Relaxed structures from a DFT study of SiMe3Cl adsorbed on a free monolayer of WSe2

They can include metastable forms and reference structures, such as a clean host or a free molecule. Learned potentials proposed many of the starting structures, and made any amorphous part.

A slab (C3ClH9Se32SiW16), relaxed in r2SCAN+rVV10 with the first atom held:
62
Lattice="13.1999 0 0 -6.5999 11.4314 0 0 0 24" pbc="T T F"
Se 1.65 0.953 5
Se 4.95 0.953 5.001
Se 8.249 0.953 5.001
Se 11.55 0.953 5
Se 0 3.81 5
Se 3.299 3.811 5.002
Se 6.601 3.811 5.001
Se 9.899 3.811 5
Se -1.651 6.669 5
Se 1.649 6.669 5
Se 4.95 6.669 5
Se 8.25 6.669 5.002
Se -3.3 9.526 5.001
Se -0.001 9.527 5.001
Se 3.3 9.527 5
Se 6.6 9.527 5
W 0 1.905 6.666
W 3.299 1.904 6.665
W 6.6 1.906 6.665
W 9.9 1.905 6.664
W -1.651 4.764 6.663
W 1.648 4.764 6.664
W 4.951 4.764 6.664
W 8.25 4.763 6.666
W -3.3 7.621 6.666
W -0.001 7.622 6.665
W 3.3 7.621 6.665
W 6.6 7.622 6.666
W -4.95 10.479 6.664
W -1.65 10.479 6.666
W 1.649 10.479 6.665
W 4.95 10.48 6.664
Se 1.648 0.951 8.33
Se 4.95 0.952 8.331
Se 8.251 0.953 8.33
Se 11.549 0.952 8.33
Se -0.003 3.811 8.328
Se 3.301 3.812 8.326
Se 6.6 3.811 8.33
Se 9.901 3.81 8.33
Se -1.65 6.668 8.33
Se 1.649 6.67 8.329
Se 4.95 6.669 8.33
Se 8.25 6.669 8.33
Se -3.301 9.527 8.331
Se 0 9.527 8.33
Se 3.3 9.527 8.329
Se 6.6 9.528 8.33
H 3.189 1.982 10.829
H 1.659 4.659 10.786
Cl -0.089 1.889 11.603
C 3.08 1.943 11.915
C 1.545 4.611 11.87
H 0.613 5.115 12.133
H 3.047 0.893 12.212
H 2.372 5.169 12.317
H 3.973 2.395 12.356
Si 1.553 2.85 12.465
C 1.326 2.753 14.308
H 1.283 1.716 14.645
H 0.403 3.247 14.615
H 2.159 3.242 14.82

A slab (C3ClH9Se32SiW16), relaxed in r2SCAN+rVV10 with the first atom held:
62
Lattice="13.1999 0 0 -6.5999 11.4314 0 0 0 24" pbc="T T F"
Se 1.65 0.953 5
Se 4.951 0.952 4.998
Se 8.25 0.952 4.998
Se 11.55 0.952 5
Se 0.001 3.811 5
Se 3.301 3.81 5
Se 6.6 3.809 5.001
Se 9.9 3.81 5
Se -1.649 6.668 5
Se 1.65 6.668 5.001
Se 4.95 6.668 5
Se 8.251 6.668 5
Se -3.3 9.526 5
Se 0 9.526 5
Se 3.3 9.526 5
Se 6.6 9.527 5
W 0 1.905 6.665
W 3.302 1.904 6.663
W 6.6 1.902 6.666
W 9.899 1.904 6.663
W -1.649 4.763 6.665
W 1.651 4.763 6.665
W 4.95 4.763 6.664
W 8.251 4.763 6.664
W -3.299 7.621 6.664
W 0 7.621 6.665
W 3.3 7.621 6.664
W 6.601 7.621 6.663
W -4.949 10.479 6.664
W -1.65 10.479 6.663
W 1.651 10.479 6.664
W 4.95 10.478 6.664
Se 1.651 0.953 8.329
Se 4.95 0.951 8.33
Se 8.251 0.951 8.33
Se 11.549 0.952 8.329
Se 0 3.81 8.329
Se 3.3 3.808 8.329
Se 6.601 3.808 8.325
Se 9.901 3.808 8.329
Se -1.65 6.668 8.33
Se 1.651 6.668 8.33
Se 4.951 6.67 8.328
Se 8.25 6.67 8.328
Se -3.299 9.527 8.329
Se 0 9.528 8.329
Se 3.3 9.527 8.329
Se 6.601 9.526 8.329
H 5.075 4.792 10.825
H 8.171 4.754 10.811
Cl 6.588 1.893 11.62
C 8.168 4.645 11.897
C 5.088 4.685 11.911
H 4.186 4.145 12.206
H 9.059 4.082 12.18
H 8.245 5.645 12.332
H 5.043 5.688 12.346
Si 6.619 3.797 12.478
C 6.624 3.557 14.321
H 5.735 3.016 14.649
H 7.501 2.992 14.641
H 6.64 4.524 14.832

A slab (C3ClH9Se32SiW16), relaxed in r2SCAN+rVV10 with the first atom held:
62
Lattice="13.1999 0 0 -6.5999 11.4314 0 0 0 24" pbc="T T F"
Se 1.65 0.953 5
Se 4.95 0.952 5.004
Se 8.25 0.951 5.005
Se 11.55 0.952 5.003
Se 0.001 3.809 5.002
Se 3.299 3.809 5.001
Se 6.6 3.808 5.002
Se 9.899 3.808 5.002
Se -1.649 6.668 5.002
Se 1.65 6.667 5.004
Se 4.949 6.668 5.002
Se 8.249 6.667 5.001
Se -3.299 9.526 5.001
Se 0 9.525 5.005
Se 3.299 9.525 5.003
Se 6.599 9.525 5.001
W 0.001 1.903 6.667
W 3.299 1.905 6.668
W 6.6 1.904 6.669
W 9.9 1.904 6.668
W -1.651 4.762 6.665
W 1.652 4.762 6.668
W 4.949 4.762 6.665
W 8.249 4.762 6.666
W -3.301 7.62 6.665
W 0 7.62 6.668
W 3.3 7.62 6.667
W 6.599 7.62 6.666
W -4.95 10.479 6.664
W -1.65 10.478 6.668
W 1.65 10.478 6.67
W 4.95 10.477 6.667
Se 1.65 0.949 8.332
Se 11.551 0.95 8.332
Se 4.948 0.952 8.333
Se 8.25 0.952 8.334
Se 0 3.809 8.327
Se 3.302 3.81 8.332
Se 6.599 3.811 8.331
Se 9.899 3.811 8.33
Se -1.652 6.667 8.33
Se 1.652 6.667 8.333
Se 4.95 6.666 8.331
Se 8.249 6.668 8.33
Se -3.302 9.526 8.331
Se -0.001 9.525 8.334
Se 3.301 9.525 8.333
Se 6.601 9.525 8.33
H -1.632 2.934 10.896
H -0.112 5.61 10.904
Cl 1.659 2.833 11.62
C -1.504 2.858 11.977
C 0.012 5.535 11.986
H 11.744 1.798 12.235
H 0.942 6.039 12.253
H 10.806 3.284 12.449
Si 0.024 3.758 12.532
H -0.816 6.074 12.455
C 0.278 3.609 14.367
H 0.333 2.562 14.671
H 1.204 4.098 14.676
H -0.549 4.076 14.907
